Relaxed structures: C2/m BaBiO3(111) on F-43m InAs(110)

1 cell of BaBiO3(111) on 2 of InAs(110), with [1-10] along [001]; the film is strained by −0.6% and −1.3% in the plane and +0.9% along its normal. The learned potential PET-MAD placed the film on the substrate, for up to three pairs of terminations. DFT then relaxed up to 6 Å on each side of the interface, with the rest of the substrate held and the rest of the film rigid, and the same atoms of each slab alone.

The interface (22 As, 16 Ba, 16 Bi, 22 In and 48 O atoms), relaxed in r2SCAN+rVV10:
124
Lattice="0 6.0877 0 -8.6093 0 0 0 0 60.48" pbc="T T F"
As -6.452 1.722 6.557
As -2.147 1.722 6.557
In -8.607 0.433 7.289
In -4.302 0.433 7.289
In -6.447 3.034 8.868
In -2.143 3.034 8.868
As -8.6 4.554 8.991
As -4.296 4.554 8.991
In -8.606 0.021 11.143
In -4.301 0.021 11.143
As -6.453 1.553 11.084
As -2.148 1.553 11.084
In -6.457 3.044 13.26
In -2.152 3.044 13.26
As -4.305 4.566 13.26
As 0 4.566 13.26
In -4.305 0 15.412
In 0 0 15.412
As -6.457 1.522 15.412
As -2.152 1.522 15.412
In -6.457 3.044 17.565
In -2.152 3.044 17.565
As -4.305 4.566 17.565
As 0 4.566 17.565
In -4.305 0 19.717
In 0 0 19.717
As -6.457 1.522 19.717
As -2.152 1.522 19.717
In -6.457 3.044 21.87
In -2.152 3.044 21.87
As -4.305 4.566 21.87
As 0 4.566 21.87
In -4.318 0.043 23.974
As -6.479 1.541 24.041
As -2.138 1.507 24.011
In -8.604 6.064 24.041
As -4.292 4.548 26.061
In -2.162 3.008 26.169
In -6.46 3.079 26.197
As -0.03 4.556 26.217
In -4.054 6.063 28.15
As -6.419 1.377 28.241
In -0.189 0.093 28.289
As -2.181 1.807 28.486
O -3.533 4.812 29.745
O -6.522 2.266 29.801
O -0.181 5.498 30.285
Ba -0.122 3.033 31.136
Bi -6.548 6.083 31.144
Bi -2.451 6.08 31.148
Ba -4.496 3.05 31.304
O -4.498 0.446 31.84
O -6.751 4.402 32.486
O -7.216 1.29 32.653
O -1.947 1.775 32.658
O -2.244 4.711 32.835
O -4.413 2.938 34.046
Bi -6.677 3.045 34.263
Bi -2.326 3.024 34.273
Ba -0.224 6.074 34.306
Ba -4.438 6.081 34.358
O -0.265 3.317 34.62
O -2.38 1.31 35.538
O -6.357 4.809 35.675
O -2.658 4.233 35.985
O -6.645 1.651 36.125
O -0.136 5.779 37.092
Ba -0.198 3.008 37.347
Ba -4.55 2.972 37.416
Bi -6.678 6.033 37.382
Bi -2.372 6.033 37.382
O -4.61 0.186 37.664
O -6.715 4.332 38.643
O -2.083 1.744 38.781
O -6.993 1.168 39.091
O -2.37 4.674 39.23
O -4.471 2.713 40.197
Bi -6.707 2.968 40.488
Bi -2.404 2.967 40.487
Ba -4.534 6.03 40.452
Ba -0.276 5.994 40.521
O -0.336 3.208 40.769
O -2.441 1.266 41.749
O -6.418 4.766 41.886
O -2.719 4.19 42.196
O -6.706 1.608 42.336
O -0.197 5.735 43.303
Ba -4.611 2.928 43.627
Ba -0.26 2.964 43.557
Bi -6.739 5.989 43.593
Bi -2.433 5.99 43.593
O -4.671 0.142 43.875
O -6.776 4.288 44.854
O -2.144 1.7 44.991
O -7.054 1.124 45.301
O -2.432 4.63 45.441
O -4.532 2.67 46.408
Bi -6.769 2.924 46.698
Bi -2.465 2.924 46.698
Ba -4.595 5.986 46.663
Ba -0.337 5.95 46.732
O -0.397 3.164 46.98
O -2.502 1.222 47.959
O -6.48 4.722 48.096
O -2.78 4.146 48.407
O -6.767 1.564 48.546
O -0.249 5.732 49.518
Ba -4.728 2.909 49.793
Ba -0.235 2.914 49.764
Bi -6.797 5.955 49.821
Bi -2.495 5.962 49.787
O -4.72 0.031 50.042
O -2.359 1.897 50.955
O -6.81 4.152 51.037
O -7.067 1.139 51.421
O -2.492 4.879 51.886
O -4.578 3.043 52.632
Bi -2.488 2.946 52.726
Ba -4.695 0.131 52.846
O -0.435 3.225 52.917
Ba -0.341 0.077 52.995
Bi -6.806 3.287 53.036
O -2.529 1.328 53.936
O -6.754 5.143 53.875

The strained slab of C2/m BaBiO3(111) alone (16 Ba, 16 Bi and 48 O atoms), relaxed in r2SCAN+rVV10:
80
Lattice="0 6.0877 0 -8.6093 0 0 0 0 38.4" pbc="T T F"
O -6.63 1.525 7.314
O -2.385 3.813 7.371
Bi -2.345 5.679 8.19
Ba -0.204 2.788 8.302
Ba -4.447 2.739 8.416
O -0.117 5.747 8.425
Bi -6.661 6.007 8.523
O -4.571 5.906 8.65
O -6.647 4.079 9.333
O -2.119 1.717 9.822
O -2.34 4.794 10.182
O -6.778 0.991 10.288
O -4.442 2.852 11.208
Bi -2.358 3.001 11.422
Ba -4.418 6.044 11.44
Bi -6.652 2.987 11.46
Ba -0.307 6.035 11.465
O -0.289 3.216 11.702
O -2.385 1.31 12.696
O -6.362 4.81 12.833
O -2.663 4.234 13.143
O -6.65 1.652 13.283
O -0.141 5.78 14.25
Ba -0.203 3.009 14.504
Bi -6.683 6.033 14.54
Bi -2.377 6.034 14.54
Ba -4.555 2.973 14.574
O -4.615 0.187 14.822
O -6.72 4.332 15.801
O -2.088 1.745 15.938
O -6.998 1.169 16.248
O -2.376 4.674 16.388
O -4.476 2.714 17.355
Bi -6.713 2.968 17.645
Bi -2.409 2.968 17.645
Ba -4.539 6.031 17.61
Ba -0.281 5.995 17.679
O -0.341 3.209 17.927
O -2.446 1.267 18.906
O -6.423 4.767 19.043
O -2.724 4.191 19.354
O -6.711 1.609 19.493
O -0.202 5.736 20.46
Ba -0.265 2.965 20.715
Ba -4.616 2.929 20.784
Bi -6.744 5.99 20.75
Bi -2.438 5.99 20.75
O -4.676 0.143 21.032
O -6.782 4.289 22.011
O -2.149 1.701 22.149
O -7.059 1.125 22.459
O -2.437 4.631 22.598
O -4.537 2.671 23.566
Ba -4.6 5.987 23.82
Bi -6.774 2.925 23.856
Bi -2.47 2.924 23.855
Ba -0.342 5.951 23.89
O -0.402 3.165 24.138
O -2.507 1.223 25.117
O -6.485 4.723 25.254
O -2.785 4.147 25.564
O -6.772 1.565 25.704
O -0.255 5.733 26.676
Ba -0.24 2.915 26.922
Bi -2.5 5.963 26.944
Ba -4.733 2.91 26.951
Bi -6.802 5.956 26.978
O -4.725 0.032 27.2
O -2.364 1.898 28.112
O -6.815 4.153 28.195
O -7.072 1.14 28.578
O -2.497 4.88 29.044
O -4.583 3.044 29.79
Bi -2.493 2.946 29.883
Ba -4.7 0.131 30.003
O -0.441 3.226 30.075
Ba -0.346 0.078 30.153
Bi -6.811 3.288 30.194
O -6.759 5.144 31.032
O -2.534 1.329 31.093

The interface (22 As, 16 Ba, 16 Bi, 22 In and 48 O atoms), relaxed in r2SCAN+rVV10:
124
Lattice="0 6.0877 0 -8.6093 0 0 0 0 61.44" pbc="T T F"
As -6.452 1.722 6.935
As -2.147 1.722 6.935
In -8.607 0.433 7.667
In -4.302 0.433 7.667
In -6.447 3.034 9.246
In -2.143 3.034 9.246
As -8.6 4.554 9.369
As -4.296 4.554 9.369
In -8.606 0.021 11.521
In -4.301 0.021 11.521
As -6.453 1.553 11.462
As -2.148 1.553 11.462
In -6.457 3.044 13.638
In -2.152 3.044 13.638
As -4.305 4.566 13.638
As 0 4.566 13.638
In -4.305 0 15.79
In 0 0 15.79
As -6.457 1.522 15.79
As -2.152 1.522 15.79
In -6.457 3.044 17.943
In -2.152 3.044 17.943
As -4.305 4.566 17.943
As 0 4.566 17.943
In -4.305 0 20.095
In 0 0 20.095
As -6.457 1.522 20.095
As -2.152 1.522 20.095
In -6.457 3.044 22.247
In -2.152 3.044 22.247
As -4.305 4.566 22.247
As 0 4.566 22.247
In -4.3 0.057 24.342
As -6.481 1.514 24.383
In -0.009 6.079 24.4
As -2.135 1.559 24.455
As -4.393 4.521 26.389
In -6.482 2.936 26.593
In -2.158 3.193 26.573
As -8.551 4.583 26.576
In -4.402 6.046 28.466
As -2.196 1.439 28.553
In -8.501 0.086 28.672
As -6.387 1.693 28.904
O -3.886 4.895 30.111
O -2.392 2 30.26
O -0.021 5.374 30.594
Ba -0.243 2.918 31.548
Bi -6.486 5.903 31.536
Bi -2.505 5.934 31.502
Ba -4.434 2.927 31.681
O -4.437 0.354 32.331
O -7.136 1.355 32.802
O -2.149 4.192 32.932
O -6.85 4.466 33.06
O -1.958 1.247 33.367
O -4.363 2.994 34.427
Bi -6.626 2.819 34.634
Bi -2.281 2.865 34.654
Ba -0.113 5.884 34.672
Ba -4.345 5.9 34.786
O -0.204 2.882 35
O -2.321 4.551 35.919
O -6.298 1.051 36.056
O -2.599 1.627 36.366
O -6.586 4.209 36.505
O -0.077 0.082 37.473
Ba -0.14 2.853 37.727
Ba -4.491 2.889 37.797
Bi -6.619 5.915 37.762
Bi -2.313 5.915 37.763
O -4.551 5.675 38.045
O -6.657 1.529 39.024
O -2.024 4.117 39.161
O -6.934 4.693 39.471
O -2.312 1.187 39.611
O -4.412 3.147 40.578
Ba -4.475 5.918 40.832
Bi -6.649 2.893 40.868
Bi -2.345 2.893 40.868
Ba -0.217 5.954 40.902
O -0.277 2.653 41.15
O -2.382 4.595 42.129
O -6.36 1.095 42.266
O -2.66 1.671 42.577
O -6.647 4.253 42.716
O -0.138 0.125 43.683
Ba -0.201 2.896 43.938
Ba -4.552 2.932 44.007
Bi -6.68 5.959 43.973
Bi -2.375 5.959 43.973
O -4.612 5.718 44.255
O -6.718 1.573 45.234
O -2.086 4.16 45.372
O -6.996 4.736 45.682
O -2.373 1.23 45.821
O -4.473 3.191 46.788
Ba -4.536 5.962 47.043
Bi -6.71 2.936 47.079
Bi -2.406 2.937 47.078
Ba -0.278 5.998 47.112
O -0.338 2.696 47.361
O -2.444 4.638 48.34
O -6.421 1.138 48.477
O -2.722 1.714 48.787
O -6.708 4.296 48.927
O -0.195 0.098 49.952
Ba -4.65 2.965 50.18
Ba -0.223 2.954 50.178
Bi -6.734 5.994 50.157
Bi -2.455 5.971 50.245
O -4.669 5.817 50.431
O -6.717 1.627 51.41
O -2.341 3.996 51.452
O -7.02 4.66 51.759
O -2.506 0.985 52.421
O -4.695 3.086 52.87
O -0.237 2.719 52.979
Bi -2.444 2.894 53.233
Bi -6.765 2.9 53.279
Ba -4.887 5.869 53.271
Ba -0.036 5.956 53.391
O -6.684 1.189 54.321
O -6.81 4.479 54.506

The strained slab of C2/m BaBiO3(111) alone (16 Ba, 16 Bi and 48 O atoms), relaxed in r2SCAN+rVV10:
80
Lattice="0 6.0877 0 -8.6093 0 0 0 0 38.4" pbc="T T F"
O -2.212 4.368 7.103
O -2.332 1.576 7.297
Ba -0.377 2.883 8.278
Bi -2.262 5.943 8.318
Ba -4.147 2.963 8.382
Bi -6.585 5.951 8.389
O -0.181 0.048 8.667
O -4.338 5.796 8.744
O -6.523 1.779 9.161
O -2.05 4.234 9.871
O -2.314 1.185 10.191
O -6.678 4.869 10.178
O -4.374 3.042 11.205
Bi -6.577 2.911 11.397
Ba -4.37 5.912 11.433
Ba -0.209 5.928 11.44
Bi -2.301 2.877 11.47
O -0.226 2.695 11.659
O -2.324 4.566 12.698
O -6.301 1.067 12.835
O -2.602 1.643 13.145
O -6.588 4.225 13.285
O -0.079 0.097 14.252
Ba -0.142 2.868 14.507
Bi -6.622 5.931 14.542
Bi -2.316 5.93 14.542
Ba -4.493 2.904 14.576
O -4.553 5.69 14.824
O -6.659 1.544 15.803
O -2.027 4.132 15.94
O -6.937 4.708 16.25
O -2.314 1.202 16.39
O -4.414 3.163 17.357
Bi -6.651 2.908 17.647
Bi -2.348 2.909 17.647
Ba -4.477 5.934 17.612
Ba -0.219 5.97 17.681
O -0.279 2.668 17.929
O -2.385 4.61 18.908
O -6.362 1.11 19.046
O -2.663 1.686 19.356
O -6.649 4.268 19.495
O -0.14 0.141 20.462
Ba -0.203 2.912 20.717
Ba -4.554 2.948 20.786
Bi -6.683 5.975 20.752
Bi -2.377 5.974 20.753
O -4.615 5.734 21.035
O -6.72 1.588 22.014
O -2.088 4.176 22.151
O -6.998 4.752 22.461
O -2.375 1.246 22.601
O -4.476 3.206 23.568
Ba -4.538 5.977 23.822
Bi -6.712 2.952 23.858
Bi -2.409 2.953 23.858
Ba -0.28 6.013 23.892
O -0.341 2.712 24.14
O -2.446 4.654 25.119
O -6.423 1.154 25.256
O -2.724 1.73 25.566
O -6.71 4.312 25.706
O -0.198 0.114 26.731
Bi -6.737 6.009 26.937
Ba -4.652 2.981 26.96
Ba -0.226 2.97 26.958
Bi -2.458 5.986 27.024
O -4.671 5.832 27.211
O -6.72 1.642 28.189
O -2.344 4.011 28.231
O -7.022 4.675 28.538
O -2.508 1 29.2
O -4.697 3.101 29.65
O -0.239 2.734 29.758
Bi -2.446 2.91 30.012
Bi -6.767 2.916 30.059
Ba -4.889 5.884 30.05
Ba -0.039 5.971 30.17
O -6.686 1.204 31.1
O -6.812 4.495 31.285
